Relaxed point defects in Tl4Sr5O7 (P21/m)

Each is one defect in a periodic cell, named by the atoms that it adds and removes. Nearby atoms may have rearranged, and its site needn't be the most stable one. Unless it was free, the lattice is the bulk crystal's, which may come from another functional.

Tl in place of one O atom (O41Sr30Tl25, charge +1), relaxed in r2SCAN+rVV10:
96
Lattice="0 10.7161 0 -4.1099 0 11.5245 15.0488 0 -0.0089" pbc="T T T"
Tl 9.095 6.256 0.438
Tl 9.09 9.824 0.435
Tl 9.362 2.682 0.685
Tl 12.28 0.833 1.072
Tl 12.283 4.528 1.074
Tl 12.218 8.037 1.079
Tl 0.283 2.678 1.674
Tl 0.286 6.263 1.68
Tl 0.282 9.812 1.679
O 7.996 0.903 1.814
O 7.996 4.46 1.814
O 7.95 8.04 1.793
Tl 3.372 0.904 2.339
Tl 3.375 4.452 2.339
Tl 3.384 8.04 2.317
O 10.995 2.68 2.401
O 11.043 6.25 2.414
O 11.044 9.825 2.412
Sr 6.598 2.68 2.871
Sr 6.612 6.258 2.91
Sr 6.612 9.819 2.91
O -0.953 0.897 3.006
O -0.953 4.462 3.006
O -0.942 8.037 3.005
Sr 9.707 8.038 3.541
Sr 9.705 0.865 3.594
O 2.14 2.678 3.644
Sr 9.705 4.492 3.595
O 2.147 6.249 3.616
O 2.144 9.824 3.618
O 5.269 0.896 4.156
Sr 12.769 2.679 4.17
O 5.27 4.465 4.157
Sr 12.787 6.257 4.181
O 5.267 8.039 4.153
Sr 12.786 9.817 4.18
Sr 0.815 0.88 4.774
O 8.301 2.679 4.776
Sr 0.815 4.477 4.773
O 8.301 6.255 4.785
Sr 0.824 8.037 4.794
O 8.301 9.82 4.785
Sr 3.937 2.679 5.405
Sr 3.929 6.26 5.38
O 11.444 8.038 5.444
Sr 3.928 9.814 5.381
O 11.461 0.898 5.454
O 11.46 4.461 5.455
O -0.491 6.244 6.044
O -0.492 9.83 6.044
Sr 7.034 0.897 6.054
O -0.49 2.679 6.054
Sr 7.034 4.46 6.053
Sr 7.028 8.037 6.068
O 2.67 0.915 6.737
Sr 10.132 2.68 6.689
O 2.67 4.442 6.733
Sr 10.127 6.255 6.68
O 2.657 8.037 6.668
Sr 10.126 9.821 6.679
Sr -1.841 0.884 7.332
O 5.674 2.676 7.329
Sr -1.841 4.474 7.332
O 5.695 6.257 7.283
Sr -1.83 8.038 7.3
O 5.693 9.814 7.283
Sr 1.177 2.678 7.812
O 8.792 0.897 7.855
O 8.792 4.463 7.852
Sr 1.264 6.264 7.913
O 8.799 8.038 7.861
Sr 1.262 9.809 7.914
Sr 4.446 0.766 8.508
O 11.891 2.679 8.478
Sr 4.448 4.586 8.505
O 11.877 6.256 8.456
O 11.874 9.818 8.455
Sr 4.356 8.035 8.606
O -0.033 0.879 9.118
Tl 7.564 2.679 9.14
O -0.031 4.478 9.119
O -0.104 8.036 9.112
Tl 7.602 6.251 9.151
Tl 7.603 9.823 9.153
O 3.028 6.265 9.594
O 3.021 9.8 9.602
Tl 10.667 0.914 9.802
Tl 10.667 4.443 9.8
Tl 10.641 8.038 9.792
Tl -1.41 6.262 10.385
Tl -1.413 9.808 10.387
Tl -1.185 2.679 10.469
Tl 2.76 2.674 10.646
Tl 1.622 8.039 11.085
Tl 1.527 0.231 11.219
Tl 1.548 5.13 11.214

Tl in place of one O atom (O41Sr30Tl25, charge +3), relaxed in r2SCAN+rVV10:
96
Lattice="0 10.7161 0 -4.1099 0 11.5245 15.0488 0 -0.0089" pbc="T T T"
Tl 7.551 2.637 0.051
Tl 10.369 2.858 0.262
Tl 9.052 6.214 0.416
Tl 9.063 9.879 0.414
Tl 12.429 0.715 1.139
Tl 12.22 8.045 1.066
Tl 12.512 4.707 1.166
O 7.821 1.008 1.717
Tl 0.324 2.668 1.664
O 7.819 4.341 1.705
Tl 0.365 6.319 1.688
O 7.953 8.038 1.722
Tl 0.337 9.784 1.682
Tl 3.384 8.041 2.326
Tl 3.356 0.909 2.382
O 11.092 2.675 2.411
Tl 3.356 4.444 2.381
O 11.038 6.241 2.391
O 11.023 9.827 2.382
Sr 6.558 6.242 2.861
Sr 6.555 9.826 2.86
O -0.96 0.877 2.987
O -0.959 4.49 2.991
O -0.943 8.041 2.985
Sr 6.513 2.681 3.078
Sr 9.661 0.898 3.49
Sr 9.662 4.46 3.499
Sr 9.673 8.034 3.517
O 2.133 6.246 3.626
O 2.134 9.829 3.628
O 2.135 2.678 3.679
O 5.247 8.034 4.136
O 5.234 0.877 4.215
Sr 12.779 2.678 4.181
O 5.234 4.481 4.217
Sr 12.763 6.273 4.192
Sr 12.76 9.81 4.178
O 8.26 6.233 4.721
O 8.261 9.836 4.72
Sr 0.795 0.88 4.788
O 8.281 2.677 4.79
Sr 0.798 4.477 4.789
Sr 0.806 8.038 4.794
O 11.429 0.896 5.404
O 11.43 4.462 5.408
Sr 3.904 6.261 5.4
O 11.415 8.036 5.42
Sr 3.906 9.808 5.398
Sr 3.905 2.677 5.476
O -0.508 6.242 6.035
Sr 7.007 8.034 6.045
O -0.513 9.83 6.031
Sr 7.016 0.868 6.068
O -0.468 2.679 6.081
Sr 7.017 4.479 6.071
Sr 10.144 2.677 6.636
Sr 10.109 6.249 6.643
Sr 10.112 9.821 6.64
O 2.644 8.034 6.703
O 2.678 0.915 6.81
O 2.677 4.437 6.81
Sr -1.856 0.882 7.312
Sr -1.855 4.474 7.314
O 5.655 6.247 7.33
Sr -1.861 8.037 7.278
O 5.653 9.816 7.326
O 5.664 2.671 7.43
O 8.803 0.884 7.817
O 8.802 4.463 7.825
O 8.78 8.035 7.838
Sr 1.183 2.677 7.878
Sr 1.227 6.272 7.9
Sr 1.225 9.797 7.894
O 11.898 2.678 8.48
O 11.868 6.256 8.462
O 11.87 9.815 8.466
Sr 4.422 0.762 8.567
Sr 4.425 4.58 8.569
Sr 4.326 8.031 8.582
Tl 7.685 2.664 9.034
O -0.054 0.898 9.083
O -0.054 4.455 9.09
O -0.144 8.034 9.068
Tl 7.596 6.256 9.153
Tl 7.596 9.809 9.153
O 2.949 6.256 9.678
O 2.938 9.8 9.676
Tl 10.648 0.897 9.794
Tl 10.649 4.455 9.789
Tl 10.583 8.032 9.77
Tl -1.354 2.675 10.403
Tl -1.45 6.33 10.358
Tl -1.459 9.725 10.36
Tl 1.845 8.03 11.026
Tl 1.324 0.442 11.069
Tl 1.359 4.89 11.079

Tl in place of one O atom (O41Sr30Tl25, charge -1), loosely relaxed in r2SCAN+rVV10:
96
Lattice="0 10.7161 0 -4.1099 0 11.5245 15.0488 0 -0.0089" pbc="T T T"
Tl 9.122 2.673 0.495
Tl 9.111 6.253 0.468
Tl 9.128 9.831 0.5
Tl 12.178 0.896 1.069
Tl 12.196 4.46 1.108
Tl 12.199 8.041 1.108
Tl 0.26 2.704 1.67
Tl 0.248 6.251 1.658
Tl 0.267 9.797 1.673
O 7.972 4.457 1.825
O 7.97 8.045 1.827
O 7.965 0.893 1.859
Tl 3.321 0.892 2.275
Tl 3.372 4.481 2.29
Tl 3.372 8.022 2.291
O 10.993 2.709 2.449
O 10.991 6.251 2.434
O 10.993 9.792 2.448
Sr 6.591 2.677 2.88
Sr 6.594 6.25 2.868
Sr 6.591 9.826 2.878
O -0.944 0.892 2.978
O -0.985 4.473 3.016
O -0.984 8.026 3.017
Sr 9.678 0.892 3.599
O 2.124 2.679 3.577
Sr 9.67 4.472 3.587
O 2.123 6.251 3.592
Sr 9.668 8.03 3.586
O 2.125 9.824 3.583
O 5.265 4.466 4.123
O 5.264 8.038 4.121
O 5.281 0.894 4.162
Sr 12.779 2.669 4.175
Sr 12.763 6.249 4.18
Sr 12.779 9.831 4.174
Sr 0.812 0.893 4.779
O 8.285 2.655 4.832
Sr 0.809 4.465 4.767
O 8.267 6.25 4.78
Sr 0.809 8.037 4.767
O 8.287 9.845 4.834
Sr 3.911 2.684 5.366
Sr 3.928 6.251 5.353
Sr 3.912 9.818 5.366
O 11.43 0.891 5.489
O 11.443 4.446 5.459
O 11.439 8.054 5.456
O -0.495 2.666 6.019
O -0.501 6.251 5.994
O -0.496 9.836 6.018
Sr 6.922 0.894 6.065
Sr 7.008 4.461 6.078
Sr 7.008 8.04 6.078
O 2.625 4.463 6.623
O 2.625 8.039 6.623
O 2.646 0.893 6.655
Sr 10.193 2.74 6.703
Sr 10.126 6.25 6.732
Sr 10.191 9.758 6.701
O 5.579 2.71 7.25
Sr -1.803 4.469 7.319
O 5.603 6.251 7.264
Sr -1.803 8.034 7.32
O 5.583 9.791 7.253
Sr -1.829 0.892 7.37
O 8.847 4.468 7.794
O 8.842 8.028 7.797
Sr 1.26 2.668 7.891
Sr 1.259 6.251 7.854
Sr 1.26 9.835 7.891
O 11.959 2.729 8.489
Sr 4.273 4.463 8.531
O 11.948 6.253 8.462
Sr 4.271 8.038 8.529
O 11.955 9.773 8.486
Sr 4.394 0.893 8.585
O -0.008 4.503 9.009
O -0.007 8.001 9.009
O -0.017 0.893 9.092
Tl 8.79 0.888 9.135
Tl 7.256 6.25 9.207
Tl 7.312 3.269 9.342
Tl 7.305 9.231 9.343
O 2.977 2.672 9.645
O 2.954 6.25 9.641
O 2.977 9.829 9.644
Tl 10.638 4.435 9.77
Tl 10.633 8.071 9.772
Tl -3.64 0.895 10.331
Tl -1.273 6.252 10.351
Tl -1.108 2.726 10.5
Tl -1.111 9.776 10.497
Tl 1.877 0.891 10.999
Tl 1.817 4.472 10.981
Tl 1.819 8.026 10.98

Tl in place of one O atom (O41Sr30Tl25, charge -3), loosely relaxed in r2SCAN+rVV10:
96
Lattice="0 10.7161 0 -4.1099 0 11.5245 15.0488 0 -0.0089" pbc="T T T"
Tl 9.127 2.666 0.545
Tl 9.115 6.253 0.489
Tl 9.125 9.837 0.544
Tl 12.203 0.894 1.033
Tl 12.184 4.429 1.14
Tl 12.185 8.073 1.141
Tl 0.224 6.25 1.647
Tl 0.268 2.674 1.653
Tl 0.275 9.828 1.657
O 7.944 0.891 1.918
O 7.964 4.465 1.871
O 7.958 8.037 1.871
Tl 3.334 0.89 2.265
Tl 3.377 4.479 2.27
Tl 3.378 8.025 2.27
O 10.942 2.717 2.491
O 10.983 6.25 2.453
O 10.936 9.785 2.487
Sr 6.596 2.683 2.923
Sr 6.598 6.25 2.917
Sr 6.6 9.818 2.926
O -0.88 0.893 3.024
O -0.996 4.475 3.023
O -0.996 8.023 3.022
O 2.088 6.252 3.548
Sr 9.67 0.893 3.645
O 2.133 2.679 3.562
Sr 9.656 4.472 3.639
Sr 9.654 8.028 3.636
O 2.134 9.824 3.57
O 5.244 4.463 4.113
O 5.241 8.042 4.111
O 5.264 0.896 4.152
Sr 12.771 2.661 4.168
Sr 12.757 6.249 4.181
Sr 12.771 9.84 4.164
Sr 0.806 4.459 4.745
Sr 0.805 8.042 4.745
Sr 0.835 0.893 4.783
O 8.26 6.252 4.83
O 8.266 2.674 4.861
O 8.273 9.829 4.867
Sr 3.911 6.251 5.328
Sr 3.912 2.688 5.365
Sr 3.911 9.815 5.368
O 11.457 0.891 5.488
O 11.468 4.448 5.462
O 11.465 8.053 5.457
O -0.484 2.67 6.009
O -0.489 6.251 5.98
O -0.486 9.834 6.006
Sr 6.911 0.893 6.099
Sr 7.008 4.484 6.188
Sr 7.009 8.016 6.19
O 2.591 4.458 6.597
O 2.592 8.044 6.597
O 2.63 0.895 6.652
Sr 10.187 2.73 6.767
Sr 10.154 6.252 6.753
Sr 10.186 9.771 6.761
O 5.53 2.693 7.213
O 5.495 6.253 7.17
O 5.533 9.81 7.212
Sr -1.806 0.892 7.346
Sr -1.784 4.47 7.307
Sr -1.786 8.034 7.306
O 8.901 4.483 7.828
Sr 1.268 6.252 7.837
O 8.898 8.018 7.831
Sr 1.271 2.676 7.889
Sr 1.271 9.828 7.887
O 12.021 2.719 8.477
Sr 4.306 4.501 8.517
O 11.988 6.253 8.462
Sr 4.305 8.003 8.517
O 12.018 9.783 8.474
Sr 4.409 0.894 8.589
O 0.005 4.506 9.003
O 0.006 8 8.999
O -0.008 0.893 9.083
Tl 8.599 0.89 9.059
Tl 7.201 3.284 9.427
Tl 7.202 9.213 9.434
O 2.982 2.681 9.631
Tl 7.84 6.243 9.631
O 2.938 6.253 9.634
O 2.982 9.823 9.629
Tl 10.691 4.424 9.799
Tl 10.683 8.08 9.798
Tl 11.236 0.893 10.208
Tl -1.251 6.254 10.354
Tl -1.193 2.687 10.472
Tl -1.195 9.811 10.468
Tl 1.875 0.892 10.982
Tl 1.809 4.462 10.963
Tl 1.81 8.039 10.962

Tl in place of one O atom (O41Sr30Tl25, charge +2, atomic moments summing to 0.5 μB), relaxed in r2SCAN+rVV10:
96
Lattice="0 10.7161 0 -4.1099 0 11.5245 15.0488 0 -0.0089" pbc="T T T"
Tl 7.719 2.489 0.011
Tl 10.436 3.37 0.258
Tl 8.996 6.315 0.393
Tl 9.038 9.869 0.404
Tl 12.311 0.837 1.105
Tl 12.723 4.979 1.07
Tl 12.195 8.144 1.057
O 7.788 0.94 1.735
Tl 0.304 2.691 1.687
O 7.834 4.362 1.679
Tl 0.435 6.38 1.713
Tl 0.291 9.835 1.681
O 7.91 8.05 1.775
Tl 3.386 8.053 2.345
Tl 3.348 0.909 2.387
O 11.051 2.629 2.384
Tl 3.36 4.447 2.387
O 11.049 6.278 2.388
O 10.999 9.839 2.393
Sr 6.555 6.237 2.873
Sr 6.533 9.811 2.876
O -0.951 0.897 3.003
Sr 6.507 2.683 3.008
O -0.906 4.485 3.045
O -0.929 8.057 2.999
Sr 9.639 0.9 3.474
Sr 9.679 4.463 3.464
Sr 9.671 8.033 3.517
O 2.143 9.829 3.648
O 2.141 2.68 3.686
O 2.151 6.248 3.661
Sr 12.764 2.69 4.144
O 5.224 0.878 4.211
O 5.231 4.469 4.212
Sr 12.771 6.276 4.184
O 5.233 8.02 4.163
Sr 12.759 9.822 4.164
O 8.259 6.222 4.724
O 8.25 9.819 4.735
Sr 0.794 0.883 4.796
O 8.262 2.677 4.761
Sr 0.808 4.47 4.816
Sr 0.804 8.041 4.813
O 11.424 0.891 5.395
O 11.422 4.459 5.395
Sr 3.912 6.245 5.426
O 11.42 8.029 5.42
Sr 3.905 9.802 5.416
Sr 3.904 2.667 5.478
Sr 7.014 0.86 6.046
O -0.503 6.242 6.049
O -0.513 9.825 6.037
O -0.469 2.67 6.091
Sr 7.019 4.459 6.061
Sr 7.001 8.018 6.052
Sr 10.128 2.664 6.611
Sr 10.105 6.233 6.631
Sr 10.112 9.807 6.628
O 2.642 8.023 6.719
O 2.669 0.904 6.814
O 2.684 4.419 6.832
Sr -1.866 0.872 7.3
Sr -1.86 4.462 7.3
O 5.663 6.226 7.344
Sr -1.861 8.025 7.284
O 5.656 9.797 7.325
O 5.657 2.651 7.394
O 8.803 0.858 7.793
O 8.789 4.437 7.827
O 8.781 8.014 7.83
Sr 1.177 2.663 7.904
Sr 1.23 6.247 7.929
Sr 1.222 9.788 7.916
O 11.881 2.662 8.446
O 11.859 6.24 8.445
O 11.858 9.801 8.455
Sr 4.422 0.743 8.564
Sr 4.441 4.543 8.593
Sr 4.32 8.012 8.603
Tl 7.641 2.591 9.04
O -0.084 0.881 9.083
O -0.081 4.438 9.083
O -0.134 8.017 9.08
Tl 7.597 9.778 9.15
Tl 7.598 6.222 9.151
O 2.968 6.21 9.679
O 2.943 9.789 9.675
Tl 10.637 0.878 9.778
Tl 10.649 4.422 9.756
Tl 10.594 7.997 9.769
Tl -1.363 2.667 10.4
Tl -1.413 6.272 10.371
Tl -1.468 9.708 10.376
Tl 1.782 8.005 11.025
Tl 1.311 0.462 11.095
Tl 1.447 4.777 11.126

Tl in place of one O atom (O41Sr30Tl25, charge -2, atomic moments summing to 0.5 μB), loosely relaxed in r2SCAN+rVV10:
96
Lattice="0 10.7161 0 -4.1099 0 11.5245 15.0488 0 -0.0089" pbc="T T T"
Tl 9.113 2.667 0.52
Tl 9.125 6.254 0.482
Tl 9.114 9.838 0.521
Tl 12.182 0.895 1.047
Tl 12.195 4.441 1.124
Tl 12.198 8.061 1.125
Tl 0.259 2.681 1.658
Tl 0.235 6.25 1.655
Tl 0.263 9.82 1.66
O 7.945 0.891 1.906
O 7.971 4.457 1.856
O 7.968 8.044 1.856
Tl 3.338 0.892 2.279
Tl 3.375 4.476 2.28
Tl 3.375 8.029 2.28
O 10.99 6.251 2.449
O 10.98 2.695 2.468
O 10.978 9.806 2.467
Sr 6.596 2.68 2.914
Sr 6.604 6.25 2.896
Sr 6.599 9.82 2.917
O -0.925 0.893 3.004
O -0.997 4.476 3.02
O -0.996 8.025 3.021
Sr 9.672 0.893 3.632
O 2.129 2.675 3.569
Sr 9.666 4.466 3.617
O 2.098 6.252 3.559
Sr 9.664 8.035 3.616
O 2.129 9.83 3.574
O 5.25 4.465 4.113
O 5.249 8.039 4.112
O 5.28 0.895 4.175
Sr 12.774 2.666 4.18
Sr 12.758 6.25 4.188
Sr 12.774 9.835 4.178
Sr 0.824 0.894 4.779
Sr 0.807 4.46 4.752
O 8.274 6.251 4.806
Sr 0.807 8.042 4.753
O 8.283 2.663 4.865
O 8.287 9.839 4.869
Sr 3.917 6.251 5.335
Sr 3.91 2.688 5.37
Sr 3.91 9.815 5.37
O 11.439 0.892 5.501
O 11.45 4.442 5.474
O 11.447 8.059 5.471
O -0.489 2.669 6.014
O -0.495 6.252 5.988
O -0.49 9.834 6.013
Sr 6.916 0.893 6.092
Sr 7.004 4.486 6.148
Sr 7.005 8.014 6.15
O 2.598 4.46 6.606
O 2.598 8.043 6.605
O 2.634 0.894 6.653
Sr 10.183 2.73 6.762
Sr 10.138 6.251 6.752
Sr 10.184 9.771 6.759
O 5.555 2.698 7.225
O 5.523 6.252 7.194
O 5.557 9.804 7.226
Sr -1.794 4.473 7.317
Sr -1.794 8.03 7.317
Sr -1.809 0.893 7.35
O 8.866 4.471 7.818
Sr 1.263 6.252 7.846
O 8.864 8.03 7.82
Sr 1.269 2.675 7.891
Sr 1.27 9.83 7.889
O 12.008 2.722 8.487
Sr 4.294 4.502 8.519
O 11.963 6.252 8.475
Sr 4.292 8.002 8.517
O 12.008 9.781 8.487
Sr 4.4 0.894 8.591
O -0.002 4.504 9.012
O -0.001 8.002 9.011
O -0.015 0.893 9.087
Tl 8.623 0.888 9.187
Tl 7.173 3.283 9.373
Tl 7.172 9.211 9.379
Tl 7.783 6.243 9.541
O 2.982 2.679 9.636
O 2.939 6.252 9.644
O 2.982 9.824 9.637
Tl 10.675 4.418 9.809
Tl 10.664 8.087 9.806
Tl 11.32 0.896 10.226
Tl -1.251 6.251 10.364
Tl -1.152 2.705 10.476
Tl -1.156 9.795 10.472
Tl 1.877 0.892 10.991
Tl 1.821 4.465 10.974
Tl 1.821 8.034 10.973

Tl in place of one Sr atom (O42Sr29Tl25, charge +1), loosely relaxed in r2SCAN+rVV10:
96
Lattice="0 10.7161 0 -4.1099 0 11.5245 15.0488 0 -0.0089" pbc="T T T"
Tl 9.084 2.68 0.522
Tl 9.106 6.248 0.489
Tl 9.106 9.825 0.491
Tl 12.208 0.878 1.087
Tl 12.209 4.476 1.088
Tl 12.204 8.037 1.094
Tl 0.28 2.678 1.677
Tl 0.274 6.247 1.693
Tl 0.271 9.826 1.699
O 7.972 0.899 1.842
O 7.973 4.46 1.843
O 7.957 8.036 1.828
Tl 3.379 0.891 2.352
O 10.994 2.677 2.401
Tl 3.38 4.464 2.351
O 11.016 6.25 2.429
Tl 3.369 8.034 2.365
O 11.016 9.822 2.43
Sr 6.593 2.678 2.908
Sr 6.595 6.247 2.91
Sr 6.599 9.824 2.911
O -0.944 0.902 3.03
O -0.942 4.456 3.029
O -0.937 8.033 3.008
Sr 9.69 0.891 3.592
O 2.157 2.678 3.642
Sr 9.692 4.463 3.592
Sr 9.681 8.036 3.58
O 2.156 6.249 3.659
O 2.159 9.821 3.658
O 5.252 0.892 4.182
Sr 12.761 2.68 4.16
O 5.251 4.464 4.186
Sr 12.782 6.251 4.178
O 5.24 8.037 4.184
Sr 12.785 9.817 4.176
Sr 0.831 0.884 4.797
O 8.285 2.678 4.814
Sr 0.828 4.47 4.799
O 8.289 6.247 4.814
Sr 0.815 8.037 4.811
O 8.289 9.824 4.818
Sr 3.938 2.675 5.424
Sr 3.938 6.254 5.436
Sr 3.939 9.82 5.435
O 11.477 0.9 5.466
O 11.475 4.455 5.471
O 11.441 8.037 5.461
Sr 7.004 0.891 6.1
O -0.384 2.677 6.128
Sr 7.007 4.465 6.101
O -0.496 6.245 6.051
Sr 7.011 8.033 6.096
O -0.497 9.829 6.053
O 2.59 0.949 6.73
Sr 10.136 2.674 6.705
O 2.593 4.403 6.731
Sr 10.135 6.251 6.712
O 2.646 8.037 6.715
Sr 10.139 9.826 6.714
Sr -1.812 0.901 7.336
Sr -1.806 4.457 7.334
Sr -1.84 8.036 7.31
O 5.657 2.678 7.355
O 5.651 6.239 7.352
O 5.653 9.828 7.352
Tl 1.281 2.677 7.812
O 8.799 0.893 7.875
O 8.804 4.461 7.874
Sr 1.247 6.241 7.93
O 8.808 8.038 7.88
Sr 1.247 9.829 7.932
O 11.912 2.681 8.493
O 11.93 6.238 8.507
O 11.931 9.831 8.509
Sr 4.335 0.896 8.622
Sr 4.334 4.457 8.625
Sr 4.339 8.034 8.627
O 0.045 1.031 9
O 0.048 4.323 9
O -0.107 8.035 9.095
Tl 7.578 2.678 9.17
Tl 7.578 6.24 9.172
Tl 7.576 9.831 9.177
O 2.779 2.675 9.474
O 2.957 6.243 9.679
O 2.96 9.826 9.679
Tl 10.672 0.903 9.817
Tl 10.671 4.453 9.825
Tl 10.651 8.035 9.804
Tl -1.224 2.677 10.387
Tl -1.293 6.258 10.41
Tl -1.291 9.815 10.411
Tl 1.777 0.898 10.977
Tl 1.778 4.454 10.977
Tl 1.84 8.036 11.038

Tl in place of one Sr atom (O42Sr29Tl25, charge -1), relaxed in r2SCAN+rVV10:
96
Lattice="0 10.7161 0 -4.1099 0 11.5245 15.0488 0 -0.0089" pbc="T T T"
Tl 9.078 2.681 0.412
Tl 9.078 9.823 0.414
Tl 9.091 6.251 0.456
Tl 12.207 0.893 1.087
Tl 12.22 4.458 1.083
Tl 12.222 8.043 1.082
Tl 0.279 2.679 1.71
Tl 0.283 6.251 1.715
Tl 0.28 9.823 1.711
O 7.955 0.895 1.791
O 7.949 4.47 1.809
O 7.95 8.034 1.81
Tl 3.363 0.893 2.387
O 11.057 2.675 2.432
Tl 3.358 4.464 2.378
O 11.042 6.251 2.417
Tl 3.358 8.04 2.379
O 11.057 9.827 2.431
Sr 6.59 2.682 2.895
Sr 6.57 6.252 2.855
Sr 6.59 9.822 2.895
O -0.938 0.893 3.027
O -0.926 4.463 3.041
O -0.927 8.039 3.041
Sr 9.695 0.894 3.544
Sr 9.7 4.462 3.539
Sr 9.701 8.04 3.539
O 2.146 2.673 3.674
O 2.144 6.251 3.689
O 2.147 9.829 3.675
O 5.259 0.894 4.172
Sr 12.787 2.677 4.19
O 5.25 4.472 4.156
Sr 12.789 6.251 4.179
O 5.249 8.032 4.155
Sr 12.788 9.825 4.19
O 8.309 6.252 4.736
Sr 0.818 0.893 4.84
O 8.296 2.674 4.765
Sr 0.831 4.46 4.85
Sr 0.83 8.042 4.849
O 8.296 9.83 4.765
O 11.45 4.461 5.441
O 11.45 8.042 5.441
O 11.441 0.893 5.453
Sr 3.943 2.668 5.477
Sr 3.939 6.252 5.456
Sr 3.944 9.834 5.477
Sr 7.036 4.49 6.045
Sr 7.035 8.013 6.045
Sr 6.989 0.893 6.095
O -0.503 2.682 6.072
O -0.499 6.251 6.064
O -0.503 9.821 6.072
O 2.597 0.893 6.683
Sr 10.116 2.681 6.676
O 2.662 4.459 6.744
Sr 10.14 6.252 6.66
O 2.662 8.043 6.744
Sr 10.115 9.823 6.676
O 5.757 2.788 7.243
O 5.757 9.714 7.245
Sr -1.836 0.894 7.333
Sr -1.836 4.462 7.329
O 5.69 6.251 7.348
Sr -1.837 8.041 7.329
O 8.817 4.487 7.829
O 8.817 8.017 7.829
O 8.786 0.894 7.852
Sr 1.276 2.665 7.978
Sr 1.258 6.251 7.964
Sr 1.275 9.838 7.977
O 11.874 2.678 8.478
O 11.876 6.251 8.47
O 11.874 9.825 8.478
Sr 4.361 4.427 8.64
Sr 4.361 8.076 8.64
Tl 4.434 0.893 8.751
O -0.092 0.893 9.094
Tl 7.534 2.685 9.127
O -0.102 4.47 9.084
Tl 7.569 6.251 9.122
O -0.102 8.033 9.084
Tl 7.535 9.818 9.126
O 2.999 6.251 9.697
Tl 10.648 0.893 9.802
O 2.853 2.827 9.838
Tl 10.642 4.467 9.783
Tl 10.642 8.035 9.784
O 2.852 9.673 9.835
Tl -1.273 2.683 10.425
Tl -1.293 6.251 10.42
Tl -1.273 9.819 10.425
Tl 1.829 0.891 11.079
Tl 1.785 4.524 11.09
Tl 1.785 7.976 11.089
